Relaxed structures from a DFT study of a free-standing (111) film of 10 cation layers cut from polar orthorhombic (Pca21) ZrO2; polar axis c, with 1 × (OH⁻ added on the positive face and H⁺ added on the negative face) per 46 Å² cell

They can include metastable forms, forms that only their symmetry keeps from distorting, and reference structures, such as a clean host or a free molecule. Many lattices were held, and may come from another functional. Learned potentials proposed many of the starting structures, and made any amorphous part.

A film (2 H, 81 O and 40 Zr atoms), relaxed in r2SCAN+rVV10:
123
Lattice="7.1749 0 0 3.5716 6.3778 0 0 0 44.7" pbc="T T F"
H 5.699 5.345 6.982
O 5.694 4.593 7.585
O 0.734 0.346 8.067
O 8.753 5.73 8.071
O 3.664 2.532 8.241
Zr 3.628 4.903 8.729
Zr 5.268 1.29 8.982
Zr 1.843 1.729 9.006
O 6.911 2.601 9.004
Zr 7.216 4.659 9.105
O 3.367 0.3 9.64
O 9.133 3.752 9.767
O 5.04 4.691 10.102
O 6.368 0.013 10.258
O 4.652 2.059 10.925
O 1.592 1.433 11.022
O 7.263 4.632 11.299
Zr 3.491 0.449 11.791
Zr 5.372 3.702 11.9
Zr 8.858 3.384 11.958
Zr 7.193 0.223 12.075
O 3.352 4.493 12.224
O 6.984 2.294 12.597
O 5.489 5.786 12.767
O 5.163 0.177 12.894
O 2.865 2.008 13.141
O 8.208 4.072 13.921
O 5.18 3.441 14.001
O 7.258 0.276 14.33
Zr 7.05 2.46 14.738
Zr 5.254 5.381 14.934
Zr 8.962 5.719 14.852
Zr 3.588 2.259 15.031
O 3.374 0.13 15.085
O 3.374 4.311 15.572
O 5.456 1.428 15.709
O 1.574 2.175 15.835
O 6.436 4.031 16.12
O 4.632 6.075 16.899
O 8.751 5.468 16.957
O 3.653 2.292 17.289
Zr 3.446 4.481 17.708
Zr 1.783 1.366 17.808
Zr 5.249 1.023 17.892
O 6.947 2.141 18.028
Zr 7.156 4.281 17.998
O 6.947 6.33 18.538
O 9.024 3.448 18.67
O 5.143 4.185 18.804
O 10.006 6.049 19.079
O 1.573 1.11 19.919
O 4.635 1.713 19.861
O 7.221 4.307 20.257
Zr 3.443 0.121 20.674
Zr 5.351 3.381 20.775
Zr 8.817 3.04 20.856
O 3.34 4.159 20.989
Zr 3.55 6.299 20.958
O 6.945 1.968 21.503
O 5.417 5.467 21.633
O 8.714 6.202 21.767
O 2.832 1.69 22.043
O 8.205 3.729 22.827
O 5.143 3.128 22.885
O 3.616 6.324 23.22
Zr 7.014 2.139 23.637
Zr 8.922 5.398 23.74
Zr 5.213 5.058 23.82
Zr 3.55 1.937 23.924
O 6.911 6.176 23.952
O 3.34 3.986 24.467
O 5.415 1.106 24.598
O 1.538 1.839 24.73
O 6.403 3.708 25.008
O 8.713 5.145 25.849
O 4.604 5.745 25.79
O 3.614 1.963 26.185
Zr 3.409 4.155 26.599
Zr 1.745 1.036 26.702
Zr 5.211 0.697 26.786
O 6.911 1.815 26.914
Zr 7.118 3.956 26.889
O 6.911 6.003 27.436
O 1.81 3.126 27.561
O 5.108 3.857 27.696
O 9.978 5.724 27.968
O 1.536 0.79 28.813
O 4.608 1.386 28.756
O 7.181 3.978 29.154
Zr 6.98 6.171 29.571
Zr 1.607 2.715 29.741
Zr 5.31 3.063 29.671
O 3.307 3.832 29.875
Zr 3.512 5.971 29.851
O 6.904 1.644 30.397
O 5.374 5.153 30.527
O 8.678 5.862 30.658
O 2.821 1.375 30.924
O 8.194 3.379 31.722
O 5.129 2.831 31.799
O 3.569 6.001 32.113
Zr 6.976 1.817 32.514
Zr 8.887 5.057 32.64
Zr 3.525 1.638 32.8
Zr 5.161 4.762 32.759
O 6.881 5.849 32.839
O 3.289 3.653 33.373
O 5.371 0.798 33.476
O 1.519 1.443 33.59
O 6.436 3.388 33.916
O 8.7 4.885 34.741
O 4.538 5.414 34.703
O 3.591 1.687 35.074
Zr 1.682 0.8 35.536
Zr 5.103 0.338 35.592
Zr 3.368 3.797 35.58
Zr 6.937 3.696 35.82
O 6.828 1.382 35.878
O 1.63 2.813 36.328
O 6.8 5.842 36.311
O 5.078 3.464 36.567
O 9.79 5.347 36.952
H 10.289 5.639 37.718

A film (2 H, 81 O and 40 Zr atoms), relaxed in r2SCAN+rVV10:
123
Lattice="7.1749 0 0 3.5716 6.3778 0 0 0 44.9" pbc="T T F"
H 5.697 5.357 7.019
O 5.694 4.605 7.622
O 0.734 0.357 8.104
O 8.752 5.742 8.109
O 3.663 2.544 8.28
Zr 3.628 4.915 8.767
Zr 5.267 1.302 9.02
Zr 1.842 1.74 9.043
O 6.91 2.613 9.038
Zr 7.216 4.67 9.141
O 3.365 0.312 9.677
O 9.131 3.763 9.804
O 5.039 4.701 10.139
O 6.367 0.025 10.295
O 4.651 2.069 10.962
O 1.591 1.444 11.059
O 7.261 4.642 11.337
Zr 3.489 0.46 11.827
Zr 5.37 3.713 11.938
Zr 8.856 3.394 11.995
Zr 7.19 0.234 12.113
O 3.35 4.504 12.261
O 6.982 2.304 12.636
O 5.486 5.797 12.804
O 5.161 0.187 12.931
O 2.863 2.018 13.177
O 5.178 3.451 14.039
O 8.206 4.081 13.958
O 7.256 0.285 14.367
Zr 7.047 2.47 14.777
Zr 8.959 5.729 14.889
Zr 5.251 5.391 14.971
O 3.371 0.139 15.122
Zr 3.585 2.268 15.068
O 3.371 4.32 15.61
O 5.454 1.438 15.746
O 1.572 2.184 15.873
O 6.434 4.041 16.157
O 4.629 6.084 16.937
O 8.748 5.477 16.995
O 3.65 2.3 17.327
Zr 3.443 4.49 17.746
Zr 1.78 1.374 17.847
Zr 5.246 1.031 17.931
Zr 7.153 4.289 18.036
O 6.944 2.15 18.065
O 6.944 6.338 18.577
O 9.021 3.457 18.708
O 5.141 4.193 18.842
O 10.004 6.058 19.119
O 4.632 1.721 19.9
O 1.57 1.119 19.957
O 7.217 4.315 20.295
Zr 3.44 0.13 20.712
Zr 5.348 3.389 20.813
Zr 8.814 3.048 20.894
O 3.337 4.167 21.028
Zr 3.547 6.307 20.999
O 6.942 1.977 21.544
O 5.414 5.476 21.672
O 8.71 6.21 21.806
O 2.83 1.699 22.081
O 5.141 3.137 22.924
O 8.204 3.737 22.866
O 3.612 6.332 23.261
Zr 7.011 2.147 23.678
Zr 8.918 5.406 23.779
Zr 5.21 5.065 23.859
Zr 3.547 1.946 23.962
O 6.908 6.184 23.991
O 3.337 3.994 24.508
O 5.412 1.116 24.637
O 1.536 1.847 24.77
O 6.402 3.717 25.047
O 4.603 5.753 25.83
O 8.711 5.156 25.89
O 3.611 1.972 26.225
Zr 3.407 4.164 26.639
Zr 1.742 1.046 26.742
Zr 5.21 0.707 26.827
Zr 7.114 3.966 26.929
O 6.909 1.825 26.952
O 6.909 6.012 27.477
O 1.807 3.136 27.601
O 5.106 3.865 27.736
O 9.978 5.735 28.008
O 4.609 1.395 28.796
O 1.533 0.801 28.854
O 7.178 3.986 29.197
Zr 6.978 6.18 29.61
Zr 5.308 3.072 29.713
Zr 1.606 2.724 29.781
O 3.305 3.842 29.915
Zr 3.509 5.982 29.893
O 6.904 1.653 30.446
O 5.371 5.165 30.568
O 8.678 5.87 30.693
O 2.823 1.385 30.962
O 5.126 2.846 31.838
O 8.207 3.383 31.765
O 3.566 6.012 32.163
Zr 6.976 1.83 32.566
Zr 8.883 5.069 32.678
Zr 3.515 1.65 32.84
Zr 5.162 4.773 32.796
O 6.88 5.863 32.868
O 3.298 3.665 33.426
O 5.359 0.819 33.515
O 1.52 1.452 33.646
O 6.446 3.414 33.94
O 8.706 4.908 34.769
O 4.559 5.422 34.762
O 3.578 1.688 35.125
Zr 5.105 0.357 35.634
Zr 1.675 0.806 35.6
Zr 3.376 3.811 35.621
O 6.841 1.412 35.853
Zr 6.939 3.705 35.85
O 1.638 2.852 36.409
O 6.831 5.843 36.381
O 5.092 3.433 36.59
O 9.901 5.421 36.992
H 9.668 5.142 37.881

A film (2 H, 81 O and 40 Zr atoms), relaxed in r2SCAN+rVV10:
123
Lattice="7.1749 0 0 3.5716 6.3778 0 0 0 44.9" pbc="T T F"
H 8.717 3.773 6.995
O 8.144 3.328 7.629
O 0.973 0.116 8.219
O 8.818 5.853 8.273
O 3.657 2.615 8.444
Zr 1.754 1.767 9.038
Zr 3.488 4.98 9.055
Zr 5.144 1.374 9.225
Zr 7.345 4.584 9.309
O 6.835 2.514 9.42
O 3.381 0.262 9.808
O 9.127 3.788 10.065
O 5.194 4.541 10.055
O 6.41 0.003 10.452
O 1.594 1.435 11.16
O 4.586 2.06 11.16
O 7.284 4.649 11.505
Zr 3.464 0.438 11.947
Zr 5.401 3.72 12.029
Zr 8.882 3.357 12.159
Zr 7.2 0.261 12.278
O 3.4 4.491 12.322
O 6.977 2.311 12.776
O 5.473 5.781 12.919
O 5.164 0.176 13.068
O 2.825 1.993 13.341
O 8.222 4.072 14.111
O 5.177 3.444 14.158
O 7.262 0.283 14.508
Zr 7.044 2.473 14.922
Zr 8.953 5.732 15.024
Zr 5.248 5.375 15.106
Zr 3.584 2.264 15.208
O 3.367 0.128 15.257
O 3.374 4.315 15.746
O 5.451 1.433 15.886
O 1.567 2.183 16.022
O 6.425 4.032 16.296
O 8.745 5.47 17.134
O 4.63 6.075 17.074
O 3.647 2.294 17.465
Zr 3.441 4.484 17.883
Zr 1.777 1.367 17.985
Zr 5.243 1.025 18.07
O 6.94 2.145 18.205
Zr 7.152 4.284 18.178
O 6.942 6.333 18.718
O 9.019 3.453 18.849
O 5.138 4.188 18.981
O 10.004 6.054 19.255
O 4.631 1.716 20.04
O 1.568 1.115 20.098
O 7.215 4.311 20.435
Zr 3.438 0.126 20.854
Zr 8.812 3.044 21.035
Zr 5.344 3.385 20.953
Zr 3.544 6.304 21.135
O 3.335 4.164 21.167
O 6.939 1.974 21.682
O 5.411 5.472 21.812
O 8.708 6.206 21.945
O 2.828 1.696 22.223
O 8.201 3.734 23.006
O 5.138 3.134 23.065
O 3.61 6.33 23.4
Zr 7.008 2.144 23.815
Zr 8.916 5.405 23.92
Zr 5.207 5.064 24
Zr 3.543 1.944 24.106
O 6.905 6.182 24.131
O 3.334 3.992 24.65
O 5.409 1.114 24.779
O 1.532 1.845 24.911
O 6.398 3.714 25.188
O 8.707 5.154 26.031
O 4.6 5.751 25.972
O 3.607 1.97 26.368
Zr 3.403 4.163 26.784
Zr 1.737 1.044 26.884
Zr 5.205 0.705 26.969
O 6.904 1.823 27.095
Zr 7.111 3.964 27.069
O 6.905 6.01 27.62
O 1.803 3.134 27.743
O 5.102 3.864 27.879
O 9.973 5.732 28.152
O 4.604 1.394 28.941
O 1.53 0.799 28.997
O 7.175 3.985 29.337
Zr 6.975 6.179 29.754
Zr 1.601 2.723 29.925
Zr 5.306 3.071 29.857
Zr 3.507 5.979 30.037
O 3.301 3.84 30.06
O 6.899 1.652 30.585
O 5.369 5.162 30.712
O 8.673 5.869 30.842
O 2.817 1.383 31.107
O 8.189 3.387 31.906
O 5.124 2.841 31.985
O 3.564 6.009 32.3
Zr 6.971 1.827 32.702
Zr 8.881 5.065 32.825
Zr 5.156 4.771 32.948
Zr 3.52 1.647 32.982
O 6.876 5.859 33.024
O 3.284 3.661 33.559
O 5.366 0.808 33.661
O 1.515 1.451 33.776
O 6.432 3.398 34.103
O 8.695 4.894 34.927
O 4.534 5.423 34.89
O 3.586 1.696 35.258
Zr 1.678 0.809 35.721
Zr 5.098 0.347 35.778
Zr 3.363 3.806 35.767
Zr 6.934 3.706 36.009
O 6.824 1.391 36.064
O 1.626 2.822 36.517
O 6.796 5.851 36.498
O 5.074 3.472 36.752
O 9.786 5.357 37.137
H 10.283 5.647 37.905
